Relaxed surfaces of SnMoO4 (P213)

Miller indices refer to the conventional cell with roughly a = 7.3 Å. A slab's termination, or an adsorbate's site, needn't be the most stable one. Unless it was free, the lattice is the bulk crystal's, which may come from another functional.

A (100) slab (8 Mo, 32 O and 8 Sn atoms), relaxed in r2SCAN:
48
Lattice="7.3274 0 0 0 7.3274 0 0 0 29.9396" pbc="T T F"
O 2.727 5.175 7.656
O 1.476 0.195 8.737
Sn 1.163 2.302 8.855
O 5.902 1.567 8.975
Mo 2.397 6.024 9.088
O 3.241 2.425 9.569
O 3.913 6.395 10.001
Mo 4.91 2.361 10.141
O 1.468 4.936 10.167
O 5.539 4.012 10.402
Sn 5.953 6.12 10.422
O 0.762 1.965 10.961
O 4.989 1.398 11.653
Sn 2.438 4.833 12.33
O 1.685 6.859 12.265
Mo 1.156 1.208 12.519
O 5.49 5.935 12.583
O 0.473 4.304 13.05
O 2.465 2.07 13.293
O 7.085 1.221 13.603
Mo 6.229 4.772 13.729
Sn 4.876 1.207 13.78
O 5.188 3.35 13.887
O 2.751 5.443 14.664
O 6.415 5.548 15.275
O 1.524 0.314 16.052
Sn 1.212 2.457 16.16
Mo 2.565 6.219 16.211
O 3.421 2.443 16.337
O 6.129 1.594 16.647
O 4.136 6.687 16.889
Mo 4.819 2.456 17.42
O 1.826 5.056 17.356
Sn 6.102 6.158 17.61
O 5.349 4.132 17.674
O 1.325 2.266 18.286
O 4.425 1.699 18.978
Sn 2.289 4.871 19.517
O 1.875 6.979 19.538
Mo 1.246 1.303 19.799
O 5.132 6.055 19.773
O 0.249 4.596 19.938
O 6.905 1.239 20.371
Mo 6.061 4.967 20.851
O 2.238 2.096 20.965
Sn 4.826 1.361 21.085
O 5.14 3.468 21.203
O 6.39 5.816 22.283

A (201) slab (16 Mo, 64 O and 16 Sn atoms), relaxed in r2SCAN with the first 42 atoms held:
96
Lattice="7.3274 0 0 0 16.3846 0 0 0 28.7135" pbc="T T F"
O 2.214 14.098 11.593
Sn 2.472 0.533 11.859
Mo 4.87 6.015 11.92
O 0.352 0.154 12.166
Mo 2.458 9.851 12.438
O 5.113 1.332 12.547
O 0.99 5.249 12.491
O 5.299 14.874 12.494
O 2.028 2.519 12.627
O 5.692 7.312 12.809
O 4.654 4.582 12.946
O 1.45 8.499 12.889
O 1.635 11.341 12.942
Mo 6.121 16.364 12.998
O 4.016 9.676 13.27
Mo 1.206 3.816 13.517
Sn 6.136 9.298 13.578
O 5.878 12.117 13.844
O 2.673 16.367 13.954
Sn 1.191 13.148 14.07
O 6.975 3.256 14.156
Sn 4.855 3.237 14.643
O 3.311 13.129 14.557
O 6.337 0.018 14.76
O 2.214 4.267 14.87
Sn 2.472 7.087 15.136
Mo 4.87 12.568 15.197
O 0.352 6.708 15.443
Mo 2.458 0.021 15.715
O 5.299 5.043 15.771
O 5.113 7.886 15.824
O 0.99 11.802 15.768
O 2.028 9.073 15.904
O 5.692 13.866 16.086
O 1.635 1.511 16.219
O 4.654 11.136 16.223
O 1.45 15.052 16.166
Mo 6.121 6.533 16.275
O 4.016 16.23 16.547
Mo 1.206 10.37 16.794
Sn 6.136 15.852 16.854
O 5.878 2.287 17.121
O 5.969 15.501 7.392
O 2.906 3.404 7.548
Sn 1.261 0.345 7.762
O 3.365 0.105 8.01
Sn 2.491 10.429 8.642
Mo 4.912 15.889 8.673
O 0.405 10.12 8.918
Mo 2.484 3.283 9.181
O 5.342 8.544 9.238
O 1.07 15.209 9.235
O 1.401 1.831 9.34
O 2.107 12.442 9.307
O 5.069 11.342 9.433
O 5.708 0.799 9.645
O 1.605 4.736 9.692
O 4.618 14.444 9.664
Mo 6.146 9.953 9.759
O 3.952 3.022 10.198
Mo 1.247 13.714 10.2
O 5.906 5.512 10.626
Sn 5.921 2.612 10.74
O 2.685 9.832 10.673
Sn 1.179 6.546 10.8
O 7.005 13.132 10.769
Sn 4.868 12.927 11.169
O 3.29 6.545 11.294
O 6.385 9.907 11.538
O 2.721 6.478 17.176
O 6.954 9.84 17.42
Sn 1.204 3.458 17.545
O 3.341 3.253 17.944
Sn 4.843 9.839 17.914
O 6.349 6.553 18.04
Sn 2.257 13.773 17.974
O 2.243 10.872 18.087
Mo 4.911 2.67 18.514
O 0.288 13.362 18.515
O 0.954 1.941 19.05
Mo 2.483 6.432 18.955
O 5.269 11.649 19.021
O 2.044 15.586 19.069
O 1.405 5.042 19.28
O 5.771 3.942 19.406
O 5.065 14.553 19.374
O 4.734 1.175 19.479
O 1.678 7.84 19.475
Mo 6.148 13.102 19.532
O 4.069 6.264 19.796
Mo 1.248 0.495 20.04
Sn 6.154 5.956 20.071
O 7.028 16.28 20.703
Sn 4.924 16.039 20.951
O 6.57 12.981 21.166
O 2.306 0.883 21.321

A (110) slab (8 Mo, 32 O and 8 Sn atoms), relaxed in r2SCAN with the first 18 atoms held:
48
Lattice="7.3274 0 0 0 10.3625 0 0 0 24.2508" pbc="T T F"
O 6.975 4.447 10.374
O 5.692 8.721 10.379
Mo 2.458 0.885 10.83
Sn 4.855 4.276 10.83
O 1.45 9.822 10.83
O 2.214 5.181 11.371
O 4.016 0.456 11.564
Sn 6.136 0 11.736
O 1.635 2.139 11.78
O 5.299 5.632 12.471
Sn 2.472 7.772 12.515
O 0.352 7.316 12.687
O 5.878 2.591 12.88
Sn 1.191 3.496 13.421
Mo 6.121 6.887 13.421
O 5.113 8.313 13.421
O 3.311 3.324 13.877
O 2.028 9.413 13.872
O 5.364 0.589 7.411
Sn 2.464 2.663 7.409
O 0.377 2.263 7.587
O 5.825 7.71 7.759
Mo 6.121 1.805 8.335
O 4.991 3.159 8.436
O 2.04 4.318 8.694
Sn 1.141 8.847 8.706
O 3.218 8.504 8.755
O 2.644 1.372 9.142
Mo 4.824 7.768 9.135
O 0.939 6.933 9.532
O 4.59 6.107 9.729
O 6.42 1.183 10.011
Mo 1.191 5.216 9.968
O 2.756 6.589 14.24
Mo 4.855 2.556 14.283
O 0.927 1.665 14.522
O 4.603 0.839 14.719
Mo 1.161 0.004 15.116
O 6.308 6.4 15.109
Sn 4.805 9.288 15.545
O 6.882 9.631 15.496
O 5.704 3.454 15.556
O 1.327 4.613 15.815
Mo 2.458 5.967 15.916
O 2.161 0.062 16.492
O 4.041 5.508 16.664
Sn 6.128 5.108 16.842
O 1.7 7.182 16.84

A (211) slab (16 Mo, 64 O and 16 Sn atoms), relaxed in r2SCAN with the first 41 atoms held:
96
Lattice="10.3625 0 0 0 12.6914 0 0 0 28.1144" pbc="T T F"
O 4.73 8.065 11.592
O 5.915 10.745 11.749
Sn 1.685 0.688 11.777
Sn 0 9.149 11.85
O 2.05 7.183 11.988
Sn 7.772 2.167 12.3
Mo 7.772 6.319 12.3
O 7.772 8.065 12.3
O 3.498 12.296 12.297
O 9.455 5.77 12.425
O 6.131 0.803 12.721
Mo 3.476 7.765 12.811
Mo 5.181 11.995 12.774
O 4.725 3.835 13.011
Sn 0.906 4.918 13.273
O 8.957 0.803 13.511
O 0.541 11.413 13.484
O 6.822 5.77 13.696
O 3.047 9.264 13.66
O 1.857 1.539 13.771
O 3.996 6.515 13.959
O 8.223 10.745 14.184
Mo 9.477 11.995 14.307
O 5.181 11.413 14.42
O 9.911 3.835 14.583
O 0.734 6.515 14.74
Sn 5.181 4.918 14.842
Sn 6.866 9.149 14.769
O 7.231 2.952 14.979
Mo 2.591 2.089 15.291
O 2.591 3.835 15.291
O 8.679 8.065 15.289
Sn 2.591 10.628 15.291
O 4.274 1.539 15.416
O 0.949 9.264 15.712
Mo 8.657 3.534 15.803
Mo 0 7.765 15.765
O 9.906 12.296 16.003
Sn 6.087 0.688 16.264
O 5.722 7.183 16.475
O 3.776 9.264 16.502
O 0.595 6.974 7.534
Sn 1.013 0.511 7.558
O 9.102 9.15 7.767
O 1.826 9.717 8.064
O 8.247 6.493 8.441
Mo 9.625 7.66 8.408
O 9.668 12.379 8.435
O 0.728 2.237 8.779
Sn 6.897 4.93 8.851
O 2.227 12.337 9.062
O 7.035 11.35 9.168
O 8.624 3.718 9.334
O 4.263 10.17 9.439
Mo 2.526 10.562 9.356
Sn 2.128 6.686 9.668
Mo 10.314 3.472 9.805
O 0.837 5.013 9.798
Mo 8.55 11.943 9.766
O 0.024 7.862 10.096
Sn 6.081 9.349 10.148
O 5.655 3.128 10.411
O 3.603 5.082 10.613
O 8.264 0.704 10.736
O 7 5.723 10.816
O 9.225 10.651 10.783
O 1.722 10.067 10.867
O 2.995 2.306 11.196
Mo 4.237 3.588 11.307
O 10.314 2.892 11.443
O 8.205 5.095 16.61
O 1.665 1.558 16.673
O 7.09 9.951 16.764
O 9.161 2.339 16.939
O 2.984 6.506 17.023
Sn 1.757 4.744 17.243
Mo 4.229 7.746 17.261
O 4.586 12.197 17.296
O 10.351 7.152 17.375
O 5.769 2.249 17.733
Sn 7.453 6.501 17.91
O 1.864 11.582 17.93
Sn 0.082 0.185 17.975
O 3.384 3.917 18.214
Mo 7.655 10.69 18.295
O 7.227 12.365 18.281
O 9.397 10.697 18.404
O 6.049 5.063 18.505
Mo 3.45 12.043 18.647
Mo 5.084 3.551 18.727
O 4.606 8.001 18.967
O 3.253 0.846 19.424
O 6.874 9.83 19.695
O 4.044 10.784 19.811
O 5.143 3.139 20.361
Sn 5.137 9.27 20.68
